Relaxed crystal structures

BeI2 (Pna21), relaxed in r2SCAN:
{"group": "Pna2_1", "cell": {"a": 6.912, "b": 8.683, "c": 6.723}, "sites": [["Be", "4a", 0.0691, 0.1255, 0.375], ["I", "4a", 0.0587, 0.1112, 0.0124], ["I", "4a", 0.0955, 0.6434, 0.9862]]}

CsBe2I5 (P31m), relaxed in r2SCAN:
{"group": "P31m", "cell": {"a": 7.051, "c": 7.128}, "sites": [["Cs", "1a", 0, 0, 0.5], ["Be", "2b", "1/3", "2/3", 0.1524], ["I", "2b", "1/3", "2/3", 0.4781], ["I", "3c", 0.3573, 0, 0.0133]]}

BeI2 (Fdd2), relaxed in r2SCAN:
{"group": "Fdd2", "cell": {"a": 13.092, "b": 25.297, "c": 8.22}, "sites": [["Be", "8a", 0, 0, 0], ["Be", "16b", 0.1315, 0.1361, -0.0065], ["I", "16b", 0.052, 0.0727, 0.1759], ["I", "16b", 0.1492, 0.9747, 0.8431], ["I", "16b", 0.0632, 0.1305, 0.7175]]}

BeI2 (Pna21), relaxed in r2SCAN:
{"group": "Pna2_1", "cell": {"a": 13.84, "b": 17.224, "c": 13.441}, "sites": [["Be", "4a", 0.0626, 0.1087, 0.197], ["Be", "4a", 0.0087, 0.0146, 0.4469], ["Be", "4a", 0.9822, 0.2334, 0.4171], ["Be", "4a", 0.2335, 0.1404, 0.4169], ["I", "4a", 0.0598, 0.1045, 0.0151], ["I", "4a", 0.0992, 0.6488, 0.9734], ["I", "4a", 0.9951, 0.9928, 0.2688], ["I", "4a", 0.9685, 0.2229, 0.2389], ["I", "4a", 0.2319, 0.124, 0.2385], ["I", "4a", 0.9118, 0.123, 0.5016], ["I", "4a", 0.1748, 0.0245, 0.5003], ["I", "4a", 0.1479, 0.2554, 0.4692]]}

HgBe3I8 (Cc), relaxed in r2SCAN:
{"group": "Cc", "cell": {"a": 19.066, "b": 17.34, "c": 15.435, "beta": 134.41}, "sites": [["Hg", "4a", 0.937, 0.9065, 0.131], ["Be", "4a", 0.1514, 0.8658, 0.1465], ["Be", "4a", 0.8898, 0.7695, 0.8854], ["Be", "4a", 0.9263, 0.9927, 0.8828], ["I", "4a", 0.874, 0.8978, 0.2515], ["I", "4a", 0.3246, 0.8473, 0.2596], ["I", "4a", 0.1419, 0.8956, 0.2915], ["I", "4a", 0.8312, 0.7756, 0.981], ["I", "4a", 0.8769, 0.036, 0.9834], ["I", "4a", 0.0663, 0.749, 0.0321], ["I", "4a", 0.1021, 0.9767, 0.0177], ["I", "4a", 0.8384, 0.88, 0.7558]]}

HgBe3Br8 (Cc), relaxed in r2SCAN:
{"group": "Cc", "cell": {"a": 17.872, "b": 15.637, "c": 14.514, "beta": 136.16}, "sites": [["Hg", "4a", 0.936, 0.9135, 0.131], ["Be", "4a", 0.1498, 0.8687, 0.1477], ["Be", "4a", 0.8839, 0.7703, 0.8835], ["Be", "4a", 0.9223, 0.9959, 0.8777], ["Br", "4a", 0.87, 0.8973, 0.244], ["Br", "4a", 0.3199, 0.8467, 0.2596], ["Br", "4a", 0.1461, 0.904, 0.2905], ["Br", "4a", 0.8243, 0.7783, 0.9703], ["Br", "4a", 0.8757, 0.0434, 0.9729], ["Br", "4a", 0.0604, 0.7514, 0.0366], ["Br", "4a", 0.0972, 0.9777, 0.0155], ["Br", "4a", 0.834, 0.8811, 0.7556]]}

HgBe3I4Br4 (Cc), relaxed in r2SCAN:
{"group": "Cc", "cell": {"a": 19.722, "b": 17.214, "c": 16.248, "beta": 141.55}, "sites": [["Hg", "4a", 0.937, 0.9253, 0.131], ["Be", "4a", 0.1554, 0.8642, 0.1727], ["Be", "4a", 0.8874, 0.7697, 0.9077], ["Be", "4a", 0.9211, 0.9716, 0.8785], ["I", "4a", 0.8543, 0.9347, 0.2144], ["Br", "4a", 0.3256, 0.8414, 0.2969], ["I", "4a", 0.1624, 0.9132, 0.3202], ["I", "4a", 0.8248, 0.7847, 0.9873], ["I", "4a", 0.8665, 0.0392, 0.9517], ["Br", "4a", 0.0657, 0.7553, 0.0729], ["Br", "4a", 0.0973, 0.9557, 0.0332], ["Br", "4a", 0.8318, 0.8632, 0.7731]]}

HgBe5I12 (C2), relaxed in r2SCAN:
{"group": "C2", "cell": {"a": 13.265, "b": 8.104, "c": 14.737, "beta": 117.38}, "sites": [["Hg", "2a", 0, 1.0013, 0], ["Be", "2b", 0, 0.7402, 0.5], ["Be", "4c", 0.2633, 0.9978, 0.2811], ["Be", "4c", 0.5184, 0.2435, 0.769], ["I", "4c", 0.135, 0.2049, 0.1725], ["I", "4c", 0.5274, 0.4231, 0.641], ["I", "4c", 0.1471, 0.8424, 0.9391], ["I", "4c", 0.3308, 0.076, 0.4583], ["I", "4c", 0.1754, 0.7231, 0.2538], ["I", "4c", 0.5771, 0.9623, 0.7557]]}

HgBe4I10 (P1), relaxed in r2SCAN:
{"group": "P1", "cell": {"a": 10.002, "b": 9.53, "c": 10.85, "alpha": 114.07, "beta": 119.57, "gamma": 92.09}, "sites": [["Hg", "1a", 0.882, 0.187, 0.179], ["Be", "1a", 0.2562, 0.0468, 0.1842], ["Be", "1a", 0.8197, 0.7595, 0.8386], ["Be", "1a", 0.9672, 0.1549, 0.8476], ["Be", "1a", 0.7364, 0.2925, 0.5068], ["I", "1a", 0.7813, 0.4043, 0.3626], ["I", "1a", 0.5312, 0.0304, 0.3284], ["I", "1a", 0.6447, 0.4805, 0.6551], ["I", "1a", 0.9866, 0.2516, 0.6772], ["I", "1a", 0.1959, 0.1853, 0.384], ["I", "1a", 0.6912, 0.8629, 0.9831], ["I", "1a", 0.8624, 0.3273, 0.9878], ["I", "1a", 0.0938, 0.765, 0.0078], ["I", "1a", 0.2464, 0.1801, 0.0334], ["I", "1a", 0.7966, 0.878, 0.6724]]}

HgBe5I12 (P1), relaxed in r2SCAN:
{"group": "P1", "cell": {"a": 7.717, "b": 8.172, "c": 14.272, "alpha": 109.75, "beta": 113.78, "gamma": 63.86}, "sites": [["Hg", "1a", 0.2281, 0.2796, 0.2597], ["Be", "1a", -0.0277, 0.0104, -0.0201], ["Be", "1a", 0.25, 0.7284, 0.5011], ["Be", "1a", 0.7535, 0.7004, 0.728], ["Be", "1a", 0.2756, 0.7388, 0.7797], ["Be", "1a", 0.2508, 0.754, 0.228], ["I", "1a", 0.8777, 0.3204, 0.0855], ["I", "1a", 0.6904, 0.0209, 0.8192], ["I", "1a", 0.1125, 0.9244, 0.6448], ["I", "1a", 0.0622, 0.8921, 0.3556], ["I", "1a", 0.2812, 0.9522, 0.9465], ["I", "1a", -0.0069, 0.7793, 0.0587], ["I", "1a", 0.1838, 0.4434, 0.46], ["I", "1a", 0.6016, 0.6885, 0.5422], ["I", "1a", 0.4844, 0.9023, 0.2639], ["I", "1a", 0.1143, 0.524, 0.7571], ["I", "1a", 0.6234, 0.5389, 0.7838], ["I", "1a", 0.4643, 0.4313, 0.2284]]}

HgBe5I12 (I222), relaxed in r2SCAN:
{"group": "I222", "cell": {"a": 11.956, "b": 6.251, "c": 19.121}, "sites": [["Hg", "2a", 0, 0, 0], ["Be", "4i", 0, 0, 0.1795], ["Be", "4i", 0, 0, 0.3398], ["Be", "2c", 0, 0, 0.5], ["I", "8k", 0.1186, 0.2226, 0.1051], ["I", "8k", 0.1111, 0.7863, 0.2598], ["I", "8k", 0.1122, 0.212, 0.42]]}

HgBe4I10 (I-4), relaxed in r2SCAN:
{"group": "I-4", "cell": {"a": 9.552, "c": 16.862}, "sites": [["Hg", "2c", 0, 0.5, 0.25], ["Be", "8g", 0.0926, 0.1779, 0.0798], ["I", "8g", 0.2057, 0.3573, 0.1592], ["I", "4e", 0, 0, 0.1673], ["I", "8g", 0.2838, 0.0901, -0.0009]]}

HgBe4I10 (C2/m), relaxed in r2SCAN:
{"group": "C2/m", "cell": {"a": 6.512, "b": 29.749, "c": 6.107, "beta": 90.12}, "sites": [["Hg", "2a", 0, 0, 0], ["Be", "4g", 0, 0.1536, 0], ["Be", "4h", 0, 0.1529, 0.5], ["I", "4i", 0.2971, 0, 0.285], ["I", "8j", 0.2057, 0.1979, 0.2516], ["I", "8j", 0.2076, 0.109, 0.7519]]}
